Relaxed structures from a DFT study of MoF6 adsorbed on a free monolayer of WSe2

They can include metastable forms and reference structures, such as a clean host or a free molecule. Learned potentials proposed many of the starting structures, and made any amorphous part.

A slab (F6MoSe32W16), relaxed in r2SCAN+rVV10 with the first atom held:
55
Lattice="13.1999 0 0 -6.5999 11.4314 0 0 0 24" pbc="T T F"
Se 1.65 0.953 5
Se 4.948 0.953 5.004
Se 8.245 0.953 5
Se 11.548 0.954 4.996
Se -0.002 3.814 5
Se 3.298 3.812 5.004
Se 6.598 3.812 5.004
Se 9.897 3.814 5
Se -1.652 6.67 5.005
Se 1.648 6.669 5.004
Se 4.948 6.669 5.004
Se 8.248 6.669 5.004
Se -3.302 9.527 5.004
Se -0.003 9.527 5.005
Se 3.296 9.526 5
Se 6.6 9.526 5
W 0 1.908 6.662
W 3.297 1.906 6.668
W 6.599 1.906 6.668
W 9.895 1.908 6.662
W -1.652 4.762 6.667
W 1.647 4.764 6.668
W 4.948 4.764 6.668
W 8.249 4.764 6.668
W -3.302 7.622 6.669
W -0.002 7.622 6.669
W 3.298 7.623 6.668
W 6.598 7.623 6.668
W -4.954 10.481 6.667
W -1.652 10.48 6.669
W 1.649 10.481 6.667
W 4.948 10.477 6.662
Se 1.645 0.954 8.333
Se 4.948 0.954 8.333
Se 8.251 0.954 8.333
Se 11.547 0.954 8.313
Se -0.003 3.808 8.333
Se 3.297 3.811 8.333
Se 6.598 3.811 8.333
Se 9.899 3.808 8.333
Se -1.652 6.668 8.333
Se 1.648 6.669 8.334
Se 4.948 6.67 8.333
Se 8.247 6.669 8.333
Se -3.304 9.528 8.333
Se -0.001 9.528 8.333
Se 3.3 9.53 8.333
Se 6.596 9.53 8.333
F -0.355 1.677 11.196
F 10.254 1.686 11.193
F 4.944 10.87 11.181
Mo 11.546 0.927 12.272
F 10.238 0.174 13.314
F 12.845 0.164 13.318
F 11.549 2.425 13.331

A slab (F6MoSe32W16), relaxed in r2SCAN+rVV10 with the first atom held:
55
Lattice="13.1999 0 0 -6.5999 11.4314 0 0 0 24" pbc="T T F"
Se 1.65 0.953 5
Se 4.951 0.953 5.002
Se 8.25 0.953 5.004
Se 11.55 0.953 5.002
Se 0 3.811 5
Se 3.3 3.811 5
Se 6.601 3.81 5.002
Se 9.9 3.81 5.002
Se -1.649 6.67 5.002
Se 1.65 6.669 5.002
Se 4.95 6.67 5.002
Se 8.25 6.669 5.003
Se -3.298 9.527 5.001
Se 0.001 9.527 5.004
Se 3.3 9.527 5.004
Se 6.599 9.527 5.002
W 0 1.906 6.666
W 3.3 1.905 6.666
W 6.599 1.905 6.668
W 9.901 1.905 6.668
W -1.651 4.764 6.664
W 1.65 4.763 6.666
W 4.952 4.764 6.664
W 8.25 4.763 6.667
W -3.299 7.622 6.667
W 0.001 7.621 6.668
W 3.3 7.621 6.668
W 6.599 7.622 6.667
W -4.949 10.478 6.664
W -1.65 10.48 6.668
W 1.65 10.479 6.668
W 4.95 10.48 6.668
Se 1.651 0.951 8.327
Se 4.949 0.954 8.334
Se 8.25 0.954 8.333
Se 11.552 0.954 8.334
Se -0.001 3.812 8.328
Se 3.302 3.812 8.327
Se 6.599 3.811 8.332
Se 9.901 3.811 8.332
Se -1.65 6.668 8.332
Se 1.65 6.667 8.334
Se 4.95 6.668 8.332
Se 8.25 6.669 8.331
Se -3.3 9.527 8.332
Se 0 9.526 8.333
Se 3.301 9.526 8.333
Se 6.601 9.527 8.332
F 0.375 2.108 11.119
F 2.967 2.112 11.122
F 1.667 4.354 11.116
Mo 1.669 2.86 12.2
F 0.362 3.615 13.242
F 2.973 3.614 13.247
F 1.667 1.356 13.25
